Relaxed structures: Pm-3m KMgF3(100) on P4/nmm Bi2OS2(001)

1 cell of KMgF3(100) on 1 of Bi2OS2(001), with [001] along [100]; the film is strained by +0.0% and +0.0% in the plane and +0.2% along its normal. The learned potential PET-MAD placed the film on the substrate, for up to three pairs of terminations. DFT then relaxed up to 6 Å on each side of the interface, with the rest of the substrate held and the rest of the film rigid, and the same atoms of each slab alone.

The interface (8 Bi, 15 F, 5 K, 5 Mg, 4 O and 8 S atoms), relaxed in r2SCAN+rVV10:
45
Lattice="3.9508 0 0 0 3.9508 0 0 0 60.48" pbc="T T F"
S 0.004 1.98 7.779
Bi 1.967 0.002 8.122
S 1.976 0.002 10.607
Bi 0 1.975 11.942
O 0 0 13.197
O 1.975 1.975 13.197
Bi 1.975 0 14.452
S 0 1.975 15.803
Bi 0 1.975 18.307
S 1.975 0 18.668
S 0 1.975 21.646
Bi 1.975 0 22.007
S 1.975 0 24.511
Bi 0 1.975 25.862
O 0 0 27.117
O 1.975 1.975 27.117
Bi 1.975 0 28.372
S 0.003 1.976 29.7
S 1.982 0.003 32.23
Bi 0.005 1.981 32.185
F 1.989 1.973 34.842
F 0.014 3.949 34.842
Mg 1.989 3.949 34.885
K 0.015 1.973 36.824
F 1.99 3.948 36.848
F 1.992 1.973 38.824
F 0.017 3.948 38.824
Mg 1.992 3.948 38.833
K 0.017 1.972 40.815
F 1.992 3.948 40.815
F 1.992 1.972 42.793
F 0.017 3.948 42.793
Mg 1.992 3.948 42.793
K 0.017 1.972 44.772
F 1.992 3.948 44.772
F 1.992 1.972 46.751
F 0.017 3.948 46.751
Mg 1.992 3.948 46.751
K 0.014 1.969 48.724
F 1.991 3.948 48.736
F 1.992 1.972 50.713
F 0.015 3.948 50.713
Mg 1.989 3.948 50.728
K 0.016 1.971 52.632
F 1.989 3.948 52.707

The strained slab of Pm-3m KMgF3(100) alone (15 F, 5 K and 5 Mg atoms), relaxed in r2SCAN+rVV10:
25
Lattice="3.9508 0 0 0 3.9508 0 0 0 32" pbc="T T F"
F 1.996 1.971 7.05
F 0.023 3.946 7.052
Mg 1.999 3.947 7.161
K 0.025 1.97 9.043
F 1.999 3.946 9.098
F 1.999 1.971 11.071
F 0.025 3.946 11.069
Mg 2.001 3.947 11.078
K 0.026 1.97 13.058
F 2.002 3.946 13.058
F 2.002 1.97 15.036
F 0.026 3.946 15.036
Mg 2.002 3.946 15.036
K 0.026 1.97 17.015
F 2.002 3.946 17.015
F 2.002 1.97 18.994
F 0.026 3.946 18.994
Mg 2.002 3.946 18.994
K 0.023 1.966 20.967
F 2 3.946 20.979
F 2.001 1.97 22.956
F 0.024 3.945 22.956
Mg 1.999 3.945 22.971
K 0.025 1.969 24.875
F 1.999 3.946 24.95

The interface (8 Bi, 15 F, 5 K, 5 Mg, 4 O and 8 S atoms), relaxed in r2SCAN+rVV10:
45
Lattice="3.9508 0 0 0 3.9508 0 0 0 60.48" pbc="T T F"
S 0.004 1.98 7.483
Bi 1.967 0.002 7.826
S 1.976 0.002 10.311
Bi 0 1.975 11.646
O 0 0 12.901
O 1.975 1.975 12.901
Bi 1.975 0 14.156
S 0 1.975 15.507
Bi 0 1.975 18.011
S 1.975 0 18.372
S 0 1.975 21.35
Bi 1.975 0 21.711
S 1.975 0 24.215
Bi 0 1.975 25.566
O 0 0 26.821
O 1.975 1.975 26.821
Bi 1.975 0 28.076
S 3.95 1.975 29.399
Bi 3.948 1.991 31.889
S 1.979 0 32.095
F 3.94 1.999 35.078
K 1.967 0.026 35.226
F 3.941 0.023 37.098
F 1.966 2 37.097
Mg 3.941 2 37.071
K 1.967 0.024 39.083
F 3.94 2.002 39.066
F 3.942 0.027 41.049
F 1.967 2.003 41.049
Mg 3.942 2.003 41.049
K 1.967 0.027 43.028
F 3.942 2.003 43.028
F 3.942 0.027 45.006
F 1.967 2.003 45.006
Mg 3.942 2.003 45.006
K 1.967 0.027 46.985
F 3.942 2.003 46.985
F 3.939 0.028 48.972
F 1.966 2.003 48.974
Mg 3.943 2.005 48.964
F 3.939 2.003 50.945
K 1.964 0.027 51.002
Mg 3.939 2.002 52.883
F 3.936 0.027 52.998
F 1.963 2.003 52.994

The strained slab of Pm-3m KMgF3(100) alone (15 F, 5 K and 5 Mg atoms), relaxed in r2SCAN+rVV10:
25
Lattice="3.9508 0 0 0 3.9508 0 0 0 32" pbc="T T F"
F 3.94 2 7.048
K 1.965 0.025 7.125
F 3.94 0.026 9.046
F 1.965 2.002 9.046
Mg 3.941 2.001 9.022
K 1.967 0.021 11.031
F 3.941 2.002 11.018
F 3.942 0.027 13.003
F 1.967 2.003 13.003
Mg 3.942 2.003 13.003
K 1.967 0.027 14.982
F 3.942 2.003 14.982
F 3.942 0.027 16.96
F 1.967 2.003 16.96
Mg 3.942 2.003 16.96
K 1.967 0.027 18.939
F 3.942 2.003 18.939
F 3.939 0.028 20.927
F 1.966 2.003 20.928
Mg 3.943 2.005 20.918
F 3.939 2.003 22.899
K 1.964 0.027 22.957
Mg 3.939 2.002 24.837
F 1.963 2.003 24.948
F 3.936 0.027 24.952
